Relaxed surfaces of NiW5P20Si10 (Cmc21)

Miller indices refer to the conventional cell with roughly a = 17.2 Å, b = 6.0 Å, c = 25.3 Å. A slab's termination, or an adsorbate's site, needn't be the most stable one. Unless it was free, the lattice is the bulk crystal's, which may come from another functional.

A (421) slab (10 Ni, 200 P, 100 Si and 50 W atoms), relaxed in r2SCAN+rVV10 with the first 130 atoms held:
360
Lattice="20.9517 0 0 -8.7772 25.4101 0 0 0 26.7606" pbc="T T F"
P 1.41 0.947 11.349
P 18.415 4.226 11.349
P 4.519 16.924 11.278
Si -1.415 22.083 11.271
W 16.441 5.658 11.407
Si 12.465 9.376 11.356
P 10.484 10.403 11.415
P 6.512 13.704 11.42
Si 4.501 14.693 11.491
W 0.559 18.393 11.461
P -1.421 19.835 11.48
P -5.361 23.07 11.455
Si 18.433 1.996 11.568
P 12.454 7.132 11.566
Ni 6.51 11.559 11.626
Si -7.367 22.118 11.745
P 16.422 1.038 11.828
P -1.406 16.97 11.752
P 12.45 4.289 11.853
W 10.471 5.727 11.872
Si 6.514 9.274 11.853
P 4.577 10.408 11.902
P 0.573 13.706 11.907
Si -1.403 14.738 11.95
W -5.393 18.422 11.972
P 13.588 19.877 11.975
P 9.581 23.121 11.988
Ni 7.647 24.304 12.038
Si 12.461 2.049 12.063
P 6.517 7.081 12.069
P 10.484 1.041 12.316
P 6.513 4.34 12.329
Si 0.572 9.47 12.333
P 13.576 17.032 12.251
Si 7.643 22.018 12.254
W 4.504 5.755 12.36
P -1.434 10.459 12.435
P 15.565 13.752 12.398
W 9.653 18.467 12.432
Si 6.499 2.103 12.525
P 0.569 7.226 12.538
Si 13.587 14.793 12.461
P 7.64 19.824 12.463
P 3.673 23.21 12.467
P 7.644 17.084 12.734
Si 1.692 22.213 12.722
P 4.531 1.088 12.817
P 0.581 4.382 12.814
W -1.402 5.8 12.821
Si 15.572 9.527 12.805
P 13.591 10.545 12.885
P 9.626 13.799 12.881
W 3.686 18.534 12.917
P 1.703 19.971 12.947
Si 0.57 2.144 13.038
P 15.578 7.28 13.032
Si 7.658 14.851 12.972
P -2.239 23.238 12.998
P 1.707 17.125 13.212
Si -4.241 22.272 13.22
P 19.544 1.134 13.3
P 15.564 4.416 13.315
W 13.599 5.868 13.327
Si 9.621 9.575 13.296
P 7.619 10.565 13.329
P 3.673 13.849 13.381
Si 1.696 14.888 13.436
W -2.284 18.555 13.386
P -4.247 20.024 13.429
P 12.741 23.304 13.437
Si 15.56 2.188 13.549
P 9.627 7.328 13.523
P -4.258 17.16 13.719
Si 10.76 22.32 13.712
P 13.584 1.184 13.79
P 9.638 4.462 13.789
W 7.664 5.894 13.848
Si 3.688 9.612 13.797
P 1.707 10.639 13.856
P -2.265 13.941 13.861
Si -4.276 14.93 13.932
W 12.733 18.629 13.902
P 10.753 20.071 13.921
P 6.814 23.306 13.896
Si 9.656 2.232 14.009
P 3.677 7.368 14.007
Ni -2.267 11.795 14.066
P 10.768 17.206 14.193
Si 4.808 22.355 14.185
P 7.645 1.275 14.268
P 3.673 4.525 14.293
W 1.694 5.964 14.313
Si -2.263 9.511 14.294
P 16.751 10.644 14.343
P 12.748 13.943 14.348
Si 10.772 14.974 14.391
W 6.782 18.659 14.412
P 4.811 20.113 14.416
P 0.803 23.358 14.428
Si 3.684 2.286 14.503
P -2.26 7.318 14.51
Ni -1.131 24.54 14.479
P 4.799 17.269 14.691
Si -1.135 22.254 14.694
P 1.707 1.277 14.756
P 18.687 4.576 14.77
W 16.679 5.992 14.801
Si 12.747 9.707 14.774
P 6.788 13.989 14.838
P 10.741 10.696 14.875
Si 4.81 15.03 14.901
W 0.876 18.704 14.873
P -1.137 20.061 14.904
P -5.104 23.446 14.907
Si 18.673 2.339 14.966
P 12.743 7.463 14.978
Si 6.795 9.764 15.245
P -1.133 17.32 15.175
Si -7.085 22.45 15.162
P 16.706 1.324 15.257
P 12.755 4.618 15.254
W 10.773 6.036 15.261
P 4.813 10.782 15.326
P 0.849 14.035 15.321
Si -1.119 15.088 15.412
W -5.091 18.77 15.357
P 13.878 20.207 15.388
P 9.936 23.474 15.438
Si 12.745 2.381 15.479
P 6.801 7.517 15.472
P 3.633 4.532 6.704
P 18.751 4.374 7.041
P 8.739 17.267 6.973
P 0.368 22.571 7.288
P 15.921 10.089 7.408
P 1.202 2.481 7.497
P 12.486 4.313 7.525
P 12.285 15.666 7.461
P 18.001 6.825 7.625
P 6.387 13.474 7.641
P 4.562 19.316 7.602
P 7.671 2.383 7.67
P 9.949 10.069 7.751
P -5.525 22.63 7.829
Si 17.674 8.946 7.928
W 6.605 17.891 7.939
P 16.178 2.482 8.012
Si 3.305 2.775 8.005
W 1.67 4.947 8.036
P 4.471 16.664 7.973
P 12.056 6.951 8.084
P 0.417 13.624 8.115
Si 5.079 21.379 8.072
P 4.093 9.867 8.189
Si 10.122 15.951 8.175
P -1.713 19.536 8.165
P 9.333 22.558 8.162
P -1.768 16.721 8.309
Si -1.281 21.675 8.312
P 9.655 1.422 8.44
Si 18.313 2.736 8.418
W 16.7 4.955 8.431
Si 11.707 9.08 8.405
Si 4.718 14.549 8.426
P 15.349 13.582 8.594
P 13.458 19.444 8.617
P 6.143 6.687 8.66
Si -7.243 21.643 8.706
Si 11.588 2.775 8.809
Si 5.869 8.838 8.831
P -1.619 10.161 8.766
W 0.173 18.131 8.829
Si 7.348 21.878 8.796
W 10.701 5.18 8.948
Si -1.275 14.679 8.889
W -5.475 18.153 8.893
P 3.595 22.89 8.879
P 9.547 13.878 9.024
P 13.465 16.75 9.04
P 6.336 3.89 9.07
W 4.019 5.197 9.078
P 0.322 6.734 9.051
Si 13.417 14.536 9.126
Si 1.471 22.06 9.101
P 4.223 0.935 9.153
Si 0.168 8.909 9.158
Si 15.25 8.949 9.209
Ni 15.324 11.415 9.182
P 7.408 19.665 9.237
W 9.239 18.046 9.306
Ni -4.777 24.166 9.339
Si 6.323 1.716 9.36
W 19.077 5.393 9.416
P 13.368 10.18 9.432
Si 7.362 14.31 9.399
P 15.246 6.692 9.493
P 1.59 19.849 9.521
P -2.611 23.008 9.523
P 19.199 1.05 9.623
Si 0.345 1.882 9.592
W 3.367 18.216 9.58
P 0.209 4.076 9.733
Si 9.373 9.281 9.743
P 7.385 16.553 9.672
Si -4.569 21.92 9.696
W 13.071 5.528 9.947
P 7.294 10.198 9.921
P 3.472 13.423 9.903
Si 1.421 14.346 9.915
P 1.593 16.599 9.864
P 12.972 1.219 10.021
Si 15.161 1.943 10.035
P 12.398 22.928 9.952
P 15.093 4.153 10.101
P 9.369 7.005 10.072
W -2.666 18.238 10.076
Si 10.298 22.045 10.081
Si 3.474 9.302 10.203
P -4.483 19.78 10.201
P 1.419 10.245 10.382
P -2.512 13.542 10.369
Si -4.596 14.432 10.395
P 9.309 4.054 10.546
W 7.45 5.576 10.463
P -4.502 16.693 10.462
P 10.447 19.807 10.527
Si 9.243 1.807 10.614
P 3.452 7.044 10.565
W 12.387 18.337 10.556
P 6.552 23.017 10.566
Si -2.493 9.388 10.751
P 16.348 10.194 10.78
Si 4.527 22.074 10.758
P 12.474 13.579 10.908
P 10.52 16.815 10.916
P 7.353 0.693 11.014
W 1.513 5.635 10.996
Si 10.484 14.566 10.963
W 6.487 18.312 10.991
P 4.527 19.8 11.022
P 0.604 23.062 10.962
Si 3.42 1.854 11.081
P 3.402 4.077 11.055
P 18.438 7.122 11.065
P 13.879 17.31 15.607
P 6.734 4.602 15.707
W 4.808 6.123 15.729
Si 0.792 9.868 15.709
W 9.816 18.789 15.724
P 7.927 20.387 15.684
Si 7.883 22.642 15.716
P 0.788 7.632 15.808
P -1.207 10.825 15.807
P 15.817 14.02 15.818
P 10.724 1.44 15.855
P 4.025 23.573 15.857
Si 6.727 2.356 15.991
Si 13.836 15.058 15.958
P 7.942 17.271 16.073
P 4.749 1.368 16.214
P 0.893 4.676 16.246
W -1.045 6.112 16.233
P 15.959 7.809 16.226
Si 2.028 22.661 16.217
W 3.964 18.895 16.299
Si 16.019 10.049 16.4
P 13.914 10.878 16.369
P 9.967 14.164 16.38
P 2.022 20.397 16.407
Si 7.888 15.021 16.523
Si 1.018 2.419 16.633
P 15.93 4.557 16.596
W 14.216 6.236 16.634
P -4.159 20.532 16.631
Ni 10.103 11.958 16.676
P 1.979 17.501 16.743
P -1.779 23.109 16.724
P 19.861 1.534 16.779
Si 10.022 9.616 16.799
P 8.091 10.805 16.829
W -2.412 18.883 16.826
Si -4.009 22.78 16.756
P 3.973 14.224 16.854
Si 1.947 15.214 16.94
P -8.085 23.543 16.899
Si 15.93 2.356 17.12
P 9.929 7.381 17.122
P 3.897 7.91 17.068
P -4.174 17.277 17.054
Ni 10.93 24.756 17.06
P 9.701 4.709 17.23
W 7.766 6.158 17.227
W 13.06 18.912 17.225
W 0.126 19.111 17.247
Si 10.929 22.41 17.241
Si 4.067 10.177 17.346
P -1.996 14.138 17.308
P 11.182 17.428 17.272
P 13.705 1.786 17.414
P 10.962 20.142 17.391
Ni 12 0.144 17.515
P 3.821 4.829 17.511
W 2.009 6.494 17.516
Si -4.047 15.065 17.483
W 7.229 19.073 17.511
P 6.992 23.652 17.547
Si 9.705 2.516 17.583
W 11.867 5.779 17.625
P 1.833 10.601 17.586
Si 4.969 22.607 17.644
W 16.95 6.34 17.804
P -2.048 7.682 17.812
Si -2.004 9.944 17.758
P 5.092 20.371 17.847
Si -1.397 21.031 17.836
P 7.645 1.604 17.896
Si 3.936 2.598 17.917
Si 12.763 9.79 17.898
P 12.947 14.394 17.948
Si 5.501 15.506 17.859
Si 18.526 2.833 18.049
P 5.263 17.643 17.987
Si 10.857 15.383 18.126
Si -6.493 22.634 18.144
P 1.716 23.894 18.136
P 18.976 4.942 18.209
P 16.991 10.862 18.18
Si 6.66 9.942 18.295
Si -0.601 15.506 18.334
Si 12.476 3.484 18.378
W -4.902 19.119 18.358
P 13.207 7.603 18.459
P 10.944 10.795 18.47
Ni 0.704 12.115 18.535
P 1.964 1.876 18.555
P 7.252 14.492 18.552
W 9.497 18.561 18.564
P -4.747 23.778 18.568
Si 6.17 3.121 18.684
P 6.755 7.809 18.749
Si 1.205 8.643 18.652
P -1.097 17.622 18.678
P -6.797 20.553 18.736
Si 8.568 22.615 18.714
W 4.651 6.581 18.825
P 1.185 14.369 18.892
Si 14.494 15.683 18.891
P 11.204 1.767 19.046
P 16.895 1.826 18.997
P 5.05 11.131 19.034
P 10.402 23.696 18.997
P 3.65 23.885 19.049
P 15.152 6.884 19.13
P 14.087 17.803 19.161
P -2.905 20.008 19.191
P 8.321 20.438 19.241
P 6.676 5.157 19.262
P -0.285 10.347 19.267
P -4.67 14.687 19.533
P 2.63 7.353 19.838

A (311) slab (6 Ni, 120 P, 60 Si and 30 W atoms), relaxed in r2SCAN+rVV10 with the first 96 atoms held:
216
Lattice="12.419 0 0 4.2986 25.6276 0 0 0 28.3045" pbc="T T F"
Si 12.426 3.749 11.577
P 3.337 8.928 11.58
P 13.858 12.248 11.584
P 7.131 2.718 11.728
W 10.517 7.485 11.663
P 13.371 25.041 11.723
P 4.774 18.808 11.809
W 10.006 20.282 11.798
Si 8.091 23.988 11.814
P 6.696 15.526 11.88
P 12.42 5.971 11.953
Si 3.347 11.146 11.953
Si 13.843 16.449 12.273
P 4.763 21.629 12.268
Si 9.069 3.603 12.401
W 7.188 7.364 12.432
P 12.432 8.791 12.416
P 10.516 12.117 12.393
P 3.866 2.606 12.527
P 10.03 24.863 12.524
P 3.335 15.358 12.647
P 13.855 18.674 12.631
W 6.678 20.151 12.566
Si 4.772 23.847 12.64
P 9.077 5.833 12.758
Si 12.423 11.012 12.77
Ni 5.729 1.362 12.874
Si 10.51 16.307 13.075
P 13.857 21.492 13.104
Si 5.734 3.628 13.24
P 9.085 8.671 13.236
P 7.165 11.938 13.204
P 0.479 2.434 13.318
W 3.796 7.223 13.261
P 6.678 24.775 13.35
P 10.501 18.534 13.446
W 15.766 19.993 13.411
Ni 7.167 14.065 13.55
P 12.417 15.223 13.47
Si 13.848 23.713 13.457
P 5.737 5.803 13.592
Si 9.103 10.882 13.598
Si 7.162 16.33 13.925
P 10.515 21.373 13.919
Si 2.386 3.335 14.038
P 5.732 8.52 14.042
P 3.823 11.851 14.02
P 9.561 2.299 14.141
W 12.904 7.068 14.088
W 12.411 19.861 14.216
P 15.755 24.641 14.158
P 9.03 15.134 14.274
P 7.159 18.504 14.283
Si 10.515 23.581 14.299
P 2.394 5.565 14.396
Si 5.714 10.733 14.421
Si 3.827 16.039 14.712
P 7.164 21.223 14.723
Si 11.472 3.215 14.844
P 12.891 11.716 14.837
P 6.2 2.214 14.921
W 9.549 6.937 14.893
P 2.381 8.407 14.851
W 9.1 19.745 15.05
P 12.424 24.505 14.987
P 5.765 14.986 15.067
P 3.819 18.266 15.084
Si 7.182 23.441 15.069
P 11.46 5.438 15.213
Si 2.381 10.621 15.195
Si 12.889 15.915 15.54
P 3.811 21.109 15.535
Si 8.128 3.082 15.659
W 6.218 6.817 15.745
P 11.458 8.26 15.663
P 9.559 11.58 15.666
P 2.833 2.05 15.811
P 9.073 24.373 15.805
P 12.895 18.141 15.891
W 5.707 19.614 15.88
Si 16.211 23.32 15.896
P 8.122 5.303 16.035
Si 11.467 10.478 16.035
P 14.817 14.858 15.963
Si 9.544 15.782 16.355
P 12.883 20.961 16.35
Si 4.771 2.936 16.484
W 2.89 6.696 16.515
P 8.133 8.123 16.498
P 6.218 11.45 16.475
P 11.986 1.938 16.61
W 14.798 19.483 16.648
P 5.731 24.195 16.606
P 11.455 14.69 16.729
P 9.557 18.006 16.713
Si 12.892 23.179 16.723
P 12.201 21.968 6.522
P 11.448 3.015 7.616
P 11.161 16.101 7.702
Si 9.388 17.365 7.936
P 9.341 19.528 7.868
P 9.496 6.346 8.126
W 13.712 21.2 8.143
Si 12.751 23.555 8.061
P 14.427 25.178 8.099
P 8.186 2.66 8.337
P 7.629 16.084 8.443
P 5.687 19.482 8.443
P 9.197 22.172 8.39
Si 9.803 4.154 8.609
Si 12.874 4.269 8.663
P 13.23 6.432 8.698
Si 14.646 17.057 8.689
Si 5.836 17.371 8.717
P 11.433 12.506 8.768
W 11.305 20.909 8.791
P 4.682 3.243 8.896
P 11.223 25.134 8.894
P 5.738 22.101 9.005
Si 9.248 24.178 8.994
Ni 10.093 1.63 9.061
W 11.186 7.63 9.176
P 13.173 9.196 9.172
P 4.192 16.015 9.232
P 14.724 19.265 9.326
W 7.674 20.595 9.381
Ni 11.443 14.612 9.465
P 8.003 12.491 9.572
Si 6.66 3.579 9.722
Si 11.531 16.922 9.733
W 8.353 7.633 9.821
Si 12.874 11.267 9.822
Si 5.877 24.072 9.813
P 14.838 22.133 10.027
P 7.672 25.378 9.984
P 1.498 2.939 10.077
P 9.973 9.396 10.077
Si 14.814 24.378 10.13
P 6.823 5.851 10.168
Si 9.925 11.7 10.233
P 13.415 15.795 10.153
W 4.218 20.541 10.163
P 11.494 19.079 10.264
P 4.603 12.179 10.464
P 10.42 3.199 10.635
Si 3.492 3.82 10.636
W 5.262 7.534 10.621
Si 8.146 16.634 10.588
P 6.784 9.302 10.683
W 1.431 7.57 10.866
P 11.462 21.976 10.866
Si 11.48 24.206 10.941
P 4.331 25.238 10.885
Si 6.635 11.563 11.002
P 10.107 15.633 10.959
P 8.123 18.882 11.022
W 13.352 20.441 11.029
P 3.353 6.047 11.13
Si 4.748 16.568 11.378
P 8.103 21.765 11.454
P 4.775 5.169 16.817
Si 8.127 10.368 16.89
Ni 1.437 0.707 17.005
P 4.764 8.091 17.194
Si 6.309 15.323 17.215
P 9.605 20.909 17.186
W 11.922 6.543 17.312
P 2.804 11.3 17.366
W 11.426 19.25 17.395
P 14.809 24.122 17.45
P 8.556 1.788 17.529
Si 1.455 2.927 17.465
P 6.274 17.592 17.45
Ni 2.747 13.465 17.621
Si 10.381 3.036 17.664
P 1.421 5.151 17.708
Si 4.781 10.283 17.731
Si 9.629 23.172 17.673
P 13.739 7.972 17.802
W 7.864 19.305 17.825
P 8.311 14.776 17.888
P 6.357 21.074 18.007
W 8.592 6.393 18.133
Si 3.027 15.681 18.132
P 11.919 11.192 18.204
P 5.221 1.532 18.291
Si 6.9 2.98 18.444
P 15.412 17.892 18.378
W 4.95 19.245 18.435
P 4.754 14.322 18.467
Si 12.273 15.852 18.476
P 11.624 23.64 18.458
P 10.528 4.957 18.617
Si 13.807 10.025 18.582
Si 6.344 23.264 18.574
Si 10.362 9.739 18.789
P 15.326 20.578 18.789
Si 15.83 22.689 18.82
W 4.985 6.411 18.919
P 10.527 7.623 19.04
P 8.604 11.069 19.049
Si 3.428 2.54 19.147
P 1.556 1.471 19.175
P 13.844 14.526 19.208
P 11.86 17.874 19.24
P 7.025 4.931 19.338
P 8.323 23.701 19.367
W 2.376 6.585 19.48
Si 7.019 9.626 19.564
P 7.093 7.512 19.676
P 3.619 4.574 19.947
P 5.073 10.583 19.968
P 4.866 23.441 20.189
Si 4.088 8.536 20.296
P 1.902 8.859 20.519
P 4.103 6.593 21.344

A (221) slab (8 Ni, 160 P, 80 Si and 40 W atoms), relaxed in r2SCAN+rVV10 with the first 111 atoms held:
288
Lattice="9.1133 0 0 1.9526 50.8962 0 0 0 25.7484" pbc="T T F"
P 9.751 46.197 10.84
P 2.603 49.438 10.826
Si 1.301 15.741 10.855
W 3.281 19.313 10.869
P 3.912 36.75 10.918
P 5.861 40.009 10.917
W 4.55 6.559 10.958
Si 6.511 10.257 10.991
P 7.158 27.276 10.994
P 9.118 30.561 10.986
Ni 0.65 0.683 11.067
P 1.299 17.93 11.103
Si 9.735 48.423 11.096
Si 0.652 2.965 11.315
P 9.102 33.422 11.303
P 1.301 20.668 11.402
P 3.256 23.972 11.399
Si 3.904 40.968 11.388
W 5.85 44.679 11.429
P 4.565 11.237 11.486
P 6.502 14.499 11.475
W 7.169 31.944 11.523
Si 9.094 35.65 11.535
P 7.856 1.808 11.557
P 0.653 5.156 11.555
Si 1.31 22.902 11.627
P 3.901 43.212 11.649
P 0.651 7.892 11.867
Si 3.25 28.191 11.865
Si 4.552 15.467 11.966
W 6.516 19.168 11.995
P 7.152 36.623 12.041
P 3.917 46.072 11.969
P 5.866 49.357 11.955
W 7.785 6.453 12.088
Si 0.643 10.121 12.139
P 3.253 30.437 12.105
P 9.142 39.923 12.07
P 4.561 17.708 12.205
P 1.287 27.169 12.169
Si 3.925 48.297 12.234
Si 3.909 2.693 12.412
P 3.267 33.296 12.432
P 0.666 14.402 12.549
P 4.568 20.547 12.531
P 6.501 23.847 12.509
Si 7.157 40.853 12.527
W 9.094 44.575 12.534
P 7.81 11.115 12.596
W 1.313 31.847 12.615
P 1.924 1.686 12.652
P 3.909 4.931 12.675
Si 3.284 35.524 12.672
Si 4.555 22.782 12.776
P 7.157 43.094 12.763
P 3.92 7.772 12.988
Si 6.514 28.079 12.972
Si 7.816 15.333 13.071
W 9.753 19.064 13.144
P 7.146 45.933 13.082
P 9.107 49.233 13.077
W 1.972 6.326 13.224
Si 3.908 10.007 13.233
P 4.563 27.026 13.239
P 6.505 30.317 13.232
P 10.415 36.453 13.16
P 3.21 39.801 13.165
P 7.813 17.576 13.331
Si 7.158 48.168 13.336
Ni 10.416 38.596 13.395
Si 7.162 2.556 13.548
P 6.498 33.158 13.54
P 7.799 20.437 13.642
P 9.764 23.677 13.627
P 1.959 10.99 13.72
P 3.908 14.249 13.719
Si 10.414 40.877 13.656
W 3.281 44.449 13.67
P 5.205 1.516 13.796
P 7.165 4.801 13.788
W 4.55 31.695 13.759
Si 6.511 35.393 13.793
Si 7.782 22.663 13.898
Ni 9.763 25.819 13.869
P 10.412 43.066 13.904
P 7.149 7.661 14.105
Si 9.765 28.101 14.116
Si 1.952 15.208 14.19
W 3.897 18.918 14.231
P 10.415 45.804 14.203
P 3.256 49.108 14.201
W 5.216 6.184 14.324
Si 7.141 9.89 14.336
P 4.565 36.373 14.287
P 6.502 39.635 14.276
P 1.948 17.451 14.45
P 7.856 26.944 14.359
P 9.767 30.292 14.356
Si 10.423 48.038 14.428
Si 1.298 2.431 14.666
P 9.764 33.028 14.668
P 5.2 10.863 14.842
P 1.964 20.311 14.77
P 3.914 23.596 14.756
Si 4.552 40.603 14.767
W 6.516 44.304 14.796
P 1.301 4.676 14.906
P 7.189 14.162 14.871
W 7.785 31.589 14.889
Si 9.756 35.257 14.94
P 8.447 1.409 14.97
P 6.196 7.595 6.542
P 8.757 33 6.968
P 7.599 45.822 7.2
P 6.208 27.822 7.335
P 2.103 47.441 7.39
P 3.909 9.713 7.609
P 5.816 15.107 7.736
P 0.809 18.219 7.721
P 5.136 40.206 7.66
P 2.65 24.348 7.774
P 3.824 37.072 7.761
Si 6.036 9.303 7.93
Si 8.078 28.665 7.863
P 8.445 30.844 7.909
P 6.905 2.256 7.962
W 4.364 7.222 8.069
P 9.863 21.051 8.064
Si 1.484 16.183 8.17
W 2.737 19.632 8.233
P 3.422 43.808 8.232
P 5.248 49.549 8.167
P 8.873 5.475 8.302
P 8.606 40.433 8.338
W 5.589 45.098 8.342
Si 9.123 47.121 8.31
Si 8.716 3.315 8.392
P 5.875 37.06 8.391
Si 3.686 41.655 8.377
Ni 2.57 26.459 8.507
P 8.997 8.154 8.568
Si 3.85 15.637 8.59
P 9.765 27.437 8.643
P 2.694 30.895 8.645
W 6.946 32.575 8.581
Si 1.093 23.12 8.664
P 6.06 24.1 8.787
Si 8.703 34.356 8.787
P 3.505 46.399 8.818
W 6.807 6.919 8.898
P 6.974 11.165 8.93
Si 2.454 28.754 8.947
Si 3.418 48.62 8.888
Si 3.232 3.074 9.019
P 4.009 17.817 8.977
P 2.746 33.557 8.961
P 9.162 14.761 9.144
W 5.619 19.517 9.11
Si 6.674 41.072 9.072
P 3.25 5.337 9.177
Si 8.925 10.184 9.173
P 1.239 2.051 9.272
P 4.035 21.259 9.275
Si 4.037 23.516 9.34
W 9.798 32.216 9.306
Si 2.68 35.774 9.295
Ni 4.449 38.649 9.318
P 8.58 49.157 9.266
Si 5.946 28.439 9.44
P 9.569 36.41 9.425
W 8.311 44.967 9.421
Si 7.016 15.631 9.534
P 6.513 43.311 9.523
P 2.642 40.203 9.684
Si 3.329 10.349 9.798
W 9.069 19.43 9.759
P 5.908 30.699 9.842
Si 6.423 48.738 9.834
W 1.28 6.663 9.857
P 3.143 8.163 9.897
P 3.966 27.39 9.887
Si 6.499 2.859 10.025
P 7.198 17.877 10.006
P 6.496 46.459 10.001
Si 9.644 41.007 10.144
P 1.337 11.346 10.264
P 9.089 24.138 10.277
P 4.509 1.884 10.407
P 3.187 14.562 10.428
P 7.202 20.864 10.36
Si 7.085 23.129 10.446
W 3.98 32.073 10.429
P 5.813 33.642 10.384
Si 5.852 35.871 10.359
W 2.555 44.749 10.368
P 6.469 5.113 10.457
P 9.742 43.259 10.536
Ni 1.212 13.472 10.555
Si 9.123 28.283 10.683
P 6.456 8.052 10.915
P 4.595 42.818 14.824
Si 1.977 22.567 15.093
P 1.324 7.59 15.241
W 7.033 18.811 15.315
Si 3.961 27.73 15.3
P 7.835 36.338 15.33
P 4.601 45.748 15.319
W 8.492 6.117 15.41
Si 5.168 14.928 15.391
P 5.248 17.181 15.405
P 3.849 30.007 15.411
P 9.751 39.455 15.419
P 6.595 48.906 15.384
P 1.903 26.778 15.485
Si 1.393 9.834 15.604
P 5.239 20.399 15.668
Si 4.57 48.009 15.717
P 3.897 32.987 15.768
P 7.949 42.709 15.84
Si 4.632 2.182 15.93
P 4.55 4.448 15.867
P 7.221 23.577 15.91
Si 7.785 40.512 15.919
W 9.776 44.247 15.901
P 8.449 10.717 16.013
W 1.997 31.49 16.002
P 1.195 14.084 16.116
Ni 9.464 50.752 16.136
P 4.53 7.62 16.152
Si 4.048 35.226 16.235
P 2.411 1.423 16.326
Ni 8.337 12.916 16.316
Si 5.229 22.577 16.267
W 1.325 18.64 16.425
Si 7.037 27.336 16.436
P 7.037 29.621 16.353
W 2.772 5.948 16.489
Si 2.106 40.684 16.507
Si 8.247 15.164 16.637
P 1.918 36.097 16.627
P 7.785 45.521 16.571
P 9.705 48.621 16.563
Si 4.458 9.844 16.747
Si 8.682 22.13 16.742
W 5.455 31.33 16.683
P 8.436 17.394 16.787
P 7.064 33.029 16.76
P 4.058 39.695 16.802
W 4.257 43.922 16.862
Si 7.958 2.317 16.95
P 8.449 20.03 16.955
P 4.991 26.783 16.968
Si 3.042 14.944 17.141
W 4.569 18.658 17.081
Si 9.9 27.808 17.117
Si 7.635 47.766 17.066
P 4.946 13.618 17.201
P 1.396 23.325 17.179
Si 7.213 35.212 17.156
P 2.028 42.708 17.19
P 6.098 1.089 17.333
P 7.66 4.537 17.275
Si 0.837 4.648 17.388
W 5.551 5.944 17.381
P 7.659 7.288 17.429
Si 7.282 9.409 17.413
P 2.459 10.444 17.386
Si 2.363 47.527 17.417
W 8.294 31.193 17.549
P 2.216 45.377 17.481
P 2.815 17.07 17.593
Si 9.581 34.681 17.622
P 1.247 29.868 17.693
W 6.699 43.62 17.682
Si 5.028 41.546 17.786
P 4.149 48.64 17.789
P 1.038 2.438 17.871
Si 2.995 21.907 17.898
P 5.261 35.755 18.024
P 7.061 13.859 18.067
P 2.676 19.777 18.133
P 8.33 26.764 18.112
P 10.208 32.642 18.057
P 7.159 41.122 18.1
P 4.853 22.821 18.406
P 5.692 10.249 18.535
P 3.695 5.812 18.747
P 4.881 43.229 19.215
